Relaxed surfaces of FeTaO4 (I41md)

Miller indices refer to the conventional cell with roughly a = 6.6 Å, c = 6.1 Å. A slab's termination, or an adsorbate's site, needn't be the most stable one. Unless it was free, the lattice is the bulk crystal's, which may come from another functional.

A (110) slab with H2O added as an adsorbate (4 Fe, 2 H, 17 O and 4 Ta atoms), relaxed in r2SCAN+U with the first 8 atoms held:
27
Lattice="5.5878 0 0 -2.2618 5.1096 0 0 0 23.7811" pbc="T T F"
O 4.28 0.903 6.131
O 0.201 3.495 6.147
Ta -0.969 2.425 7.127
Fe 0.668 5.072 7.152
O 2.791 1.904 7.884
O -1.177 4.357 8.005
O 0.061 1.754 8.542
O 1.732 4.406 8.604
Fe 1.781 2.521 9.392
Ta -2.195 4.986 9.502
O 1.645 0.736 10.344
O 3.361 3.306 10.379
O 4.438 0.724 10.936
O 0.565 3.311 10.887
Ta 0.572 4.973 11.791
Fe -1.01 2.521 11.854
O 2.878 1.765 12.675
O -1.069 4.446 12.694
O 1.608 4.36 13.305
O 0.033 1.946 13.372
Ta 1.85 2.44 14.071
Fe 0.076 0.022 14.246
O 1.59 0.919 15.123
O 3.109 3.392 15.092
H 4.229 1.854 15.599
H 3.439 0.555 15.683
O 4.356 0.888 15.677

A (110) slab with H2O added as an adsorbate (4 Fe, 2 H, 17 O and 4 Ta atoms), relaxed in r2SCAN+U with the first 8 atoms held:
27
Lattice="5.5878 0 0 -2.2618 5.1096 0 0 0 23.7811" pbc="T T F"
O 4.28 0.903 6.131
O 0.201 3.495 6.147
Ta -0.969 2.425 7.127
Fe 0.668 5.072 7.152
O 2.791 1.904 7.884
O -1.177 4.357 8.005
O 0.061 1.754 8.542
O 1.732 4.406 8.604
Fe 1.767 2.539 9.398
Ta -2.172 5.014 9.499
O 1.633 0.732 10.378
O 3.335 3.314 10.379
O 4.433 0.701 10.915
O 0.512 3.348 10.856
Fe -1.048 2.477 11.654
Ta 0.576 4.946 11.921
O 2.949 1.748 12.687
O -1.013 4.551 12.882
O 1.773 4.216 13.235
O 0.132 2.056 13.263
H -0.415 2.467 13.954
Fe -0.079 0.177 14.299
Ta 2.201 2.411 14.346
O 3.869 1.321 15.009
O 1.141 1.303 15.367
O 2.962 3.75 15.389
H 4.003 1.492 15.95

A (110) slab with H2O added as an adsorbate (4 Fe, 2 H, 17 O and 4 Ta atoms), relaxed in r2SCAN+U with the first 8 atoms held:
27
Lattice="5.5878 0 0 -2.2618 5.1096 0 0 0 23.7811" pbc="T T F"
O 4.28 0.903 6.131
O 0.201 3.495 6.147
Ta -0.969 2.425 7.127
Fe 0.668 5.072 7.152
O 2.791 1.904 7.884
O -1.177 4.357 8.005
O 0.061 1.754 8.542
O 1.732 4.406 8.604
Fe 1.765 2.53 9.403
Ta -2.183 4.978 9.494
O 1.631 0.738 10.355
O 3.348 3.311 10.386
O 4.424 0.743 10.915
O 0.556 3.328 10.898
Ta 0.614 5.013 11.784
Fe -1.035 2.514 11.88
O -1.038 4.355 12.667
O 2.793 1.756 12.75
O 0.004 1.81 13.343
O 1.663 4.369 13.271
Fe -2.146 5.06 14.01
Ta 1.776 2.443 14.252
O 1.55 0.813 15.124
O 3.16 3.413 15.074
H -0.636 3.14 15.481
H 0.203 4.413 15.525
O 0.301 3.432 15.564

A (110) slab with NH3 added as an adsorbate (4 Fe, 3 H, 1 N, 16 O and 4 Ta atoms), relaxed in r2SCAN+U with the first 8 atoms held:
28
Lattice="5.5878 0 0 -2.2618 5.1096 0 0 0 23.7811" pbc="T T F"
O 4.28 0.903 6.131
O 0.201 3.495 6.147
Ta -0.969 2.425 7.127
Fe 0.668 5.072 7.152
O 2.791 1.904 7.884
O -1.177 4.357 8.005
O 0.061 1.754 8.542
O 1.732 4.406 8.604
Fe 1.78 2.522 9.391
Ta -2.193 4.986 9.502
O 1.642 0.737 10.346
O 3.361 3.308 10.381
O 4.434 0.724 10.934
O 0.565 3.311 10.887
Ta 0.577 4.973 11.789
Fe -1.013 2.529 11.859
O 2.886 1.76 12.687
O -1.066 4.442 12.696
O 1.617 4.358 13.298
O 0.032 1.944 13.373
Ta 1.852 2.433 14.079
Fe 0.056 0.027 14.224
O 1.575 0.928 15.142
O 3.078 3.396 15.122
H 3.479 0.464 15.843
N 4.428 0.836 15.822
H 4.317 1.851 15.786
H 4.908 0.579 16.676

A (110) slab with NH3 added as an adsorbate (4 Fe, 3 H, 1 N, 16 O and 4 Ta atoms), relaxed in r2SCAN+U with the first 8 atoms held:
28
Lattice="5.5878 0 0 -2.2618 5.1096 0 0 0 23.7811" pbc="T T F"
O 4.28 0.903 6.131
O 0.201 3.495 6.147
Ta -0.969 2.425 7.127
Fe 0.668 5.072 7.152
O 2.791 1.904 7.884
O -1.177 4.357 8.005
O 0.061 1.754 8.542
O 1.732 4.406 8.604
Fe 1.764 2.531 9.404
Ta -2.184 4.978 9.495
O 1.633 0.737 10.354
O 3.351 3.308 10.383
O 4.431 0.735 10.921
O 0.557 3.329 10.9
Ta 0.611 5.017 11.785
Fe -1.038 2.518 11.879
O 2.806 1.757 12.736
O -1.046 4.364 12.673
O 0.003 1.83 13.35
O 1.644 4.37 13.287
Fe -2.145 5.064 14.026
Ta 1.774 2.45 14.239
O 1.516 0.846 15.15
O 3.122 3.438 15.102
H -0.605 3.057 15.684
H 0.269 4.406 15.676
N 0.359 3.39 15.764
H 0.692 3.185 16.699

A (110) slab (4 Fe, 16 O and 4 Ta atoms), relaxed in r2SCAN+U with the first 8 atoms held:
24
Lattice="5.5878 0 0 -2.2618 5.1096 0 0 0 23.7811" pbc="T T F"
O 4.28 0.903 6.131
O 0.201 3.495 6.147
Ta -0.969 2.425 7.127
Fe 0.668 5.072 7.152
O 2.791 1.904 7.884
O -1.177 4.357 8.005
O 0.061 1.754 8.542
O 1.732 4.406 8.604
Fe 1.773 2.524 9.395
Ta -2.186 4.981 9.499
O 1.635 0.74 10.35
O 3.348 3.309 10.385
O 4.428 0.737 10.928
O 0.555 3.313 10.89
Ta 0.606 4.982 11.778
Fe -1.021 2.525 11.882
O 2.853 1.758 12.731
O -1.067 4.406 12.67
O 1.606 4.363 13.282
O -0.003 1.902 13.386
Ta 1.825 2.428 14.148
Fe -2.128 5.076 14.122
O 1.483 0.909 15.146
O 3.004 3.492 15.123
